Relaxed point defects in Sc3Al5O12 (Ia-3d)

Each is one defect in a periodic cell, named by the atoms that it adds and removes. Nearby atoms may have rearranged, and its site needn't be the most stable one. Unless it was free, the lattice is the bulk crystal's, which may come from another functional.

Al in place of one O atom (Al21O47Sc12, charge +5), loosely relaxed in r2SCAN:
80
Lattice="5.8353 5.8353 -5.8353 5.8353 5.8353 5.8353 5.8353 -5.8353 -5.8353" pbc="T T T"
O 11.274 0.647 -10.04
Al 10.187 0.052 -8.816
Al 14.5 2.868 -8.765
Al 8.775 -2.778 -8.706
O 12.812 2.128 -8.4
O 9.069 1.205 -8.122
Al 11.639 2.884 -7.346
O 8.291 3.434 -6.935
O 7.639 -0.252 -6.472
O 12.318 4.091 -6.224
O 6.488 -4.132 -6.15
O 10.991 1.79 -6.104
Al 11.505 -0.045 -6.016
Sc 14.567 4.457 -5.906
Al 8.743 -1.412 -5.794
Sc 8.726 1.469 -5.807
O 6.444 1.787 -5.584
Al 9.025 4.381 -5.566
O 7.616 5.465 -5.445
O 13.391 6.187 -5.208
O 9.951 -0.299 -5.12
O 8.061 -2.57 -4.679
Sc 5.8 -2.879 -4.514
O 13.881 2.412 -4.466
Al 5.719 2.921 -4.458
Sc 11.676 3.195 -4.459
O 9.487 3.227 -4.399
O 6.182 -0.623 -4.166
O 11.155 5.223 -4.214
O 9.009 6.96 -3.674
O 14.909 4.71 -3.619
O 8.485 1.195 -3.484
O 6.872 3.618 -3.362
O 4.598 2.254 -3.274
Sc 7.202 5.879 -3.209
O 12.826 8.212 -3.186
Sc 4.493 0.011 -3.053
O 11.552 1.53 -3.128
Al 7.307 0.005 -2.959
Al 2.943 -2.911 -2.932
Sc 10.175 -0.182 -2.884
Al 8.458 2.974 -2.918
Al 10.128 5.834 -2.911
Sc 13.129 5.921 -2.928
O 4.698 -2.265 -2.698
O 12.811 3.757 -2.652
O 8.386 -1.199 -2.284
O 2.439 1.166 -2.164
O 8.87 4.797 -2.197
O 5.584 5.313 -1.868
O 6.149 0.664 -1.822
O 11.332 6.463 -1.827
Al 2.051 -0.631 -1.629
Al 11.854 2.744 -1.602
Sc 5.765 2.886 -1.481
Sc 11.519 8.678 -1.492
O 8.073 2.622 -1.204
O 3.57 3.321 -1.155
O 9.284 8.369 -1.157
O 4.006 -0.317 -0.789
O 9.859 0.402 -0.755
O 11.059 3.954 -0.521
Al 11.549 0.005 -0.075
Al 5.828 0.055 -0.083
Al 11.678 5.786 -0.104
Al 8.701 1.502 -0.022
Sc 2.955 1.574 0.042
Sc 8.654 4.36 -0.019
Al 8.761 7.287 0.057
O 6.357 4.055 0.244
O 10.89 9.921 0.243
O 5.167 1.755 0.284
O 7.359 6.203 0.312
O 9.914 6.07 0.543
O 9.28 2.703 1.123
Al 5.811 2.911 1.452
Al 7.36 6.615 2.159
O 8.325 4.902 2.455
O 4.589 3.491 2.577
O 6.134 5.105 4.031

Al in place of one O atom (Al21O47Sc12, charge -1), loosely relaxed in r2SCAN:
80
Lattice="5.8353 5.8353 -5.8353 5.8353 5.8353 5.8353 5.8353 -5.8353 -5.8353" pbc="T T T"
O 11.337 0.669 -9.923
Al 10.194 -0.021 -8.809
O 12.851 2.268 -8.424
O 9.023 1.112 -8.23
Al 11.68 2.928 -7.308
O 8.133 3.179 -7.031
O 7.612 -0.305 -6.483
O 10.782 1.832 -6.304
O 6.516 -4.128 -6.179
O 12.334 4.041 -6.108
Al 5.865 -0.062 -5.85
Al 11.593 -0.02 -5.923
Al 8.643 4.366 -5.875
Sc 14.646 4.39 -5.891
Al 8.742 -1.456 -5.832
Sc 8.712 1.437 -5.834
Al 5.818 5.812 -5.801
O 6.436 1.747 -5.518
O 9.907 -0.325 -5.225
O 7.573 5.521 -5.162
O 13.453 6.139 -5.219
O 8.113 -2.591 -4.678
O 9.107 3.253 -4.646
Sc 11.111 3.341 -4.462
Sc 5.864 -2.909 -4.44
Al 5.809 2.888 -4.367
O 6.214 -0.651 -4.092
Al 12.571 1.386 -4.128
O 11.329 5.37 -4.057
O 8.417 1.159 -3.576
O 14.934 4.613 -3.606
O 9.063 7.025 -3.55
O 12.822 8.122 -3.271
O 4.684 2.219 -3.224
O 6.915 3.56 -3.201
Sc 10.505 0.223 -3.071
Al 8.766 -2.88 -2.917
Sc 4.435 -0.08 -2.923
Al 7.358 -0.034 -2.912
Al 2.973 2.905 -2.868
Al 8.615 2.917 -2.872
Sc 13.136 5.785 -2.932
Sc 7.275 5.895 -2.917
Al 10.174 5.887 -2.863
Al 14.608 8.703 -2.943
O 4.723 -2.295 -2.664
O 12.889 3.625 -2.609
O 10.332 2.476 -2.545
O 9.011 4.719 -2.268
O 8.407 -1.206 -2.201
O 2.789 1.066 -2.081
O 6.171 0.579 -1.764
O 5.483 5.216 -1.794
O 11.346 6.455 -1.728
Al 11.727 2.813 -1.569
Sc 5.808 2.888 -1.468
Sc 11.664 8.723 -1.481
O 3.579 3.267 -1.151
O 9.435 8.413 -1.159
O 8.029 2.569 -1.146
O 7.588 6.196 -0.699
O 9.95 0.335 -0.632
O 4.128 -0.467 -0.546
O 11.148 4.01 -0.361
Al 8.864 7.213 -0.069
Al 5.871 0.019 -0.019
Sc 2.949 1.447 0.036
Al 8.765 1.45 -0.029
Sc 8.692 4.343 0.006
O 5.196 1.756 0.285
O 6.467 4.058 0.251
O 10.966 9.901 0.394
O 9.935 6.029 0.601
O 9.376 2.616 1.112
O 8.234 8.171 1.249
Al 5.832 2.93 1.436
O 8.496 4.628 2.365
O 4.673 3.529 2.573
Al 7.4 5.688 3.233
O 6.213 4.975 4.243

Al in place of one O atom (Al21O47Sc12, charge +2, atomic moments summing to 0.7 μB), loosely relaxed in r2SCAN:
80
Lattice="5.8353 5.8353 -5.8353 5.8353 5.8353 5.8353 5.8353 -5.8353 -5.8353" pbc="T T T"
O 11.328 0.66 -9.972
Al 10.207 0.01 -8.808
Al 8.775 2.876 -8.731
O 12.856 2.219 -8.386
O 9.103 1.14 -8.066
Al 11.722 2.882 -7.234
O 8.073 3.207 -7.004
O 7.6 -0.328 -6.452
O 6.503 -4.107 -6.205
O 12.302 4.084 -6.087
O 11.248 1.693 -5.957
Al 8.693 4.384 -5.891
Al 8.748 -1.472 -5.823
Al 5.876 -0.072 -5.811
Sc 8.618 1.447 -5.788
Sc 14.608 4.394 -5.836
O 6.481 1.73 -5.483
O 9.938 -0.329 -5.203
O 7.554 5.511 -5.228
O 13.449 6.151 -5.206
Al 12.714 1.479 -4.752
O 8.088 -2.603 -4.682
O 9.23 3.262 -4.674
Sc 5.842 -2.937 -4.375
Al 5.831 2.915 -4.378
Sc 11.24 3.418 -4.257
O 6.173 -0.712 -4.051
O 11.33 5.435 -4.052
O 8.426 1.128 -3.555
O 14.917 4.669 -3.587
O 9.047 7.004 -3.619
O 12.834 8.089 -3.254
O 4.702 2.259 -3.218
O 6.994 3.549 -3.247
Sc 7.293 5.811 -3.12
Sc 10.175 -0.066 -2.895
Sc 4.392 -0.044 -2.894
Al 7.297 -0.038 -2.914
Al 2.956 2.934 -2.897
Al 8.692 2.9 -2.876
Sc 13.143 5.843 -2.907
Al 10.174 5.935 -2.851
O 10.466 2.308 -2.601
O 12.823 3.621 -2.642
O 4.693 -2.355 -2.524
O 8.434 -1.192 -2.264
O 2.618 1.144 -2.276
O 9.031 4.749 -2.232
O 5.567 5.208 -1.87
O 6.172 0.621 -1.762
O 11.337 6.485 -1.69
Sc 5.861 2.825 -1.497
Al 11.703 2.891 -1.492
Sc 11.686 8.744 -1.487
O 9.477 8.418 -1.255
O 3.561 3.264 -1.168
O 8.109 2.585 -1.149
O 9.91 0.312 -0.675
O 4.079 -0.35 -0.628
O 11.059 4.027 -0.326
O 7.591 6.259 -0.301
Al 5.725 5.608 -0.176
Al 9.063 7.247 -0.1
Al 5.854 0.048 -0.021
Al 11.647 0.002 -0.039
Al 8.769 1.45 -0.005
Sc 2.921 1.467 -0.037
Sc 8.786 4.328 0.067
O 5.192 1.77 0.265
O 6.481 4.037 0.271
O 11.019 9.9 0.315
O 10.001 6.055 0.672
O 8.363 8.331 1.113
O 9.401 2.578 1.171
Al 5.842 2.89 1.434
O 8.471 4.627 2.317
O 4.673 3.568 2.535
Al 2.91 2.908 2.879
Al 7.304 5.77 2.952
O 6.128 5.159 4.062

Al in place of one O atom (Al21O47Sc12, charge +4, atomic moments summing to 0.4 μB), loosely relaxed in r2SCAN:
80
Lattice="5.8353 5.8353 -5.8353 5.8353 5.8353 5.8353 5.8353 -5.8353 -5.8353" pbc="T T T"
O 11.306 0.688 -9.968
Al 10.188 0.021 -8.806
O 12.86 2.192 -8.363
O 9.072 1.186 -8.099
Al 11.66 2.879 -7.294
O 8.097 3.529 -7.086
O 7.623 -0.313 -6.495
O 6.517 -4.071 -6.157
O 12.251 4.109 -6.184
O 11.068 1.727 -6.078
Al 11.557 -0.088 -5.997
Sc 14.628 4.435 -5.853
Al 8.746 -1.462 -5.834
Sc 8.76 1.407 -5.776
Al 8.84 4.39 -5.699
O 6.518 1.793 -5.586
O 9.93 -0.32 -5.191
O 7.578 5.512 -5.23
O 13.417 6.167 -5.167
O 9.394 3.189 -4.656
O 8.085 -2.547 -4.637
O 13.879 2.389 -4.646
Sc 5.839 -2.896 -4.407
Al 5.828 2.916 -4.418
Sc 11.566 3.128 -4.393
O 11.155 5.203 -4.215
O 6.19 -0.619 -4.112
O 8.448 1.131 -3.577
O 14.904 4.664 -3.596
O 9.042 7.006 -3.594
O 4.644 2.263 -3.272
O 7.003 3.531 -3.283
O 12.846 8.162 -3.243
Sc 4.517 0.072 -3.058
Sc 7.243 5.81 -3.117
Al 8.733 -2.901 -2.915
Al 7.323 -0.017 -2.92
Sc 10.216 -0.047 -2.87
Al 8.736 2.867 -2.912
Al 14.561 2.958 -2.907
Al 10.175 5.854 -2.926
Sc 13.137 5.881 -2.905
O 10.564 2.214 -2.652
O 12.79 3.656 -2.671
O 4.68 -2.294 -2.628
O 8.439 -1.162 -2.239
O 9.005 4.729 -2.247
Al 2.045 -0.543 -1.88
O 5.556 5.231 -1.86
O 6.15 0.629 -1.78
O 11.356 6.466 -1.811
Sc 5.847 2.884 -1.495
Al 11.716 2.887 -1.503
Sc 11.634 8.76 -1.497
O 8.111 2.578 -1.188
O 3.507 3.204 -1.161
O 9.433 8.471 -1.195
O 3.767 -0.238 -0.918
O 9.875 0.336 -0.65
O 11.047 4.063 -0.366
Sc 8.838 4.322 -0.098
Al 11.721 5.832 -0.059
O 7.562 6.126 -0.115
Al 8.872 7.316 -0.106
Al 5.893 0.045 -0.029
Al 11.6 0.042 -0.013
Al 8.726 1.472 0.005
Sc 2.934 1.557 0.137
O 6.377 4.047 0.245
O 5.168 1.717 0.31
O 10.997 9.934 0.308
O 9.981 6.173 0.59
O 9.362 2.65 1.128
Al 5.818 2.911 1.439
Al 7.508 6.456 1.762
O 8.361 4.834 2.262
O 4.657 3.563 2.571
Al 8.782 2.895 2.869
O 8.177 6.997 3.359
O 6.136 5.24 4.066

One Al vacancy (Al39O96Sc24, charge -3), relaxed in r2SCAN:
159
Lattice="0 0 -11.6707 0 11.6707 0 11.6707 0 0" pbc="T T T"
Al 0.007 0.004 -11.655
Sc 8.747 4.38 -11.658
Al 5.828 5.851 -11.663
Sc 2.934 7.307 -11.653
Al 2.939 10.208 -11.669
Al 5.85 11.65 -11.663
Sc 8.734 10.232 -11.635
Sc 2.948 1.438 -11.512
O 5.218 1.749 -11.36
O 6.458 4.078 -11.36
O 0.619 7.596 -11.368
O 11.023 9.912 -11.365
O 7.613 0.344 -11.086
O 4.071 5.524 -11.056
O 9.901 6.162 -11.052
O 1.747 11.31 -11.066
O 9.401 2.613 -10.512
O 2.211 3.339 -10.507
O 8.108 8.437 -10.51
O 3.536 9.064 -10.501
Sc 0.02 2.883 -10.192
Al 5.815 2.916 -10.215
Al 11.646 8.747 -10.227
Sc 5.805 8.911 -10.19
O 5.641 10.907 -9.984
O 11.337 0.659 -9.924
O 0.299 5.232 -9.915
O 6.15 6.436 -9.918
O 3.113 1.231 -9.517
O 8.433 4.679 -9.394
O 2.592 6.985 -9.409
O 9.087 10.5 -9.412
O 7.007 2.314 -9.114
O 4.651 3.569 -9.098
O 10.495 8.099 -9.087
O 1.141 9.337 -9.096
Sc 1.697 0 -8.753
Sc 7.056 0 -8.753
Al 10.212 0 -8.753
Al 2.904 2.91 -8.774
Al 1.455 5.835 -8.753
Sc 4.387 5.835 -8.753
Al 7.289 5.835 -8.753
Sc 10.209 5.835 -8.753
Al 8.747 8.769 -8.757
Al 8.747 2.902 -8.749
Al 2.903 8.761 -8.732
O 1.141 2.333 -8.409
O 10.495 3.572 -8.418
O 4.651 8.102 -8.407
O 7.006 9.357 -8.393
O 9.087 1.171 -8.094
O 2.592 4.686 -8.097
O 8.433 6.991 -8.112
O 3.112 10.44 -7.989
O 6.15 5.235 -7.588
O 0.299 6.438 -7.591
O 11.337 11.012 -7.582
O 5.641 0.764 -7.522
Sc 5.806 2.76 -7.315
Al 11.646 2.924 -7.279
Sc 0.02 8.789 -7.314
Al 5.815 8.755 -7.291
O 3.536 2.607 -7.004
O 8.107 3.234 -6.996
O 2.211 8.332 -6.999
O 9.401 9.058 -6.994
O 9.901 5.509 -6.454
O 4.071 6.147 -6.45
O 1.747 0.361 -6.44
O 7.613 11.327 -6.42
O 11.023 1.759 -6.14
O 0.619 4.075 -6.138
O 6.458 7.594 -6.145
O 5.218 9.922 -6.146
Sc 2.948 10.233 -5.994
Sc 8.734 1.439 -5.871
Sc 2.934 4.364 -5.853
Al 0.007 11.667 -5.851
Al 5.85 0.021 -5.843
Al 2.939 1.462 -5.837
Al 8.738 4.365 -5.833
Al 5.828 5.82 -5.843
Al 11.666 5.832 -5.83
Al 2.905 7.278 -5.817
Sc 8.747 7.291 -5.848
Al 8.778 10.197 -5.829
O 5.188 4.061 -5.511
O 11.036 7.584 -5.509
O 0.646 9.914 -5.519
O 6.542 1.754 -5.414
O 4.103 0.346 -5.184
O 7.583 5.507 -5.195
O 1.751 6.138 -5.175
O 9.93 11.337 -5.181
O 2.296 2.608 -4.676
O 9.388 3.244 -4.667
O 3.566 8.429 -4.692
O 8.135 9.056 -4.678
Sc 0.007 2.905 -4.373
Al 5.849 2.937 -4.36
Al 0.016 8.751 -4.389
Sc 5.819 8.771 -4.389
O 0.321 0.641 -4.074
O 11.347 5.192 -4.07
O 5.513 6.456 -4.081
O 6.162 11.015 -4.067
O 9.078 6.988 -3.561
O 8.455 1.162 -3.521
O 3.241 4.672 -3.538
O 2.604 10.506 -3.518
O 4.683 2.303 -3.229
O 7.003 3.578 -3.22
O 1.17 8.113 -3.247
O 10.524 9.372 -3.244
Al 1.465 0 -2.918
Sc 4.366 0 -2.918
Al 7.299 0 -2.918
Sc 10.215 0 -2.918
Al 2.926 2.91 -2.902
Al 8.759 2.923 -2.915
Sc 1.466 5.835 -2.918
Al 4.377 5.836 -2.918
Sc 7.288 5.835 -2.918
Al 10.212 5.836 -2.918
Al 8.759 8.748 -2.921
Al 2.926 8.761 -2.933
O 10.524 2.299 -2.591
O 1.17 3.558 -2.589
O 7.003 8.093 -2.616
O 4.683 9.368 -2.606
O 2.604 1.165 -2.317
O 9.078 4.683 -2.274
O 3.241 6.999 -2.297
O 8.454 10.509 -2.315
O 6.162 0.656 -1.768
O 5.513 5.215 -1.754
O 11.347 6.479 -1.765
O 0.321 11.03 -1.762
Al 5.849 8.734 -1.475
Sc 0.007 8.766 -1.462
Al 0.016 2.92 -1.447
Sc 5.819 2.9 -1.446
O 8.135 2.616 -1.157
O 9.388 8.427 -1.169
O 2.296 9.063 -1.16
O 3.566 3.242 -1.143
O 9.93 0.335 -0.655
O 1.751 5.533 -0.66
O 4.103 11.325 -0.651
O 7.583 6.164 -0.64
O 6.543 9.917 -0.421
O 0.646 1.757 -0.316
O 11.036 4.086 -0.327
O 5.188 7.61 -0.324
Al 8.778 1.474 -0.006
Al 2.905 4.393 -0.019
Al 11.665 5.839 -0.005
Al 8.738 7.306 -0.002
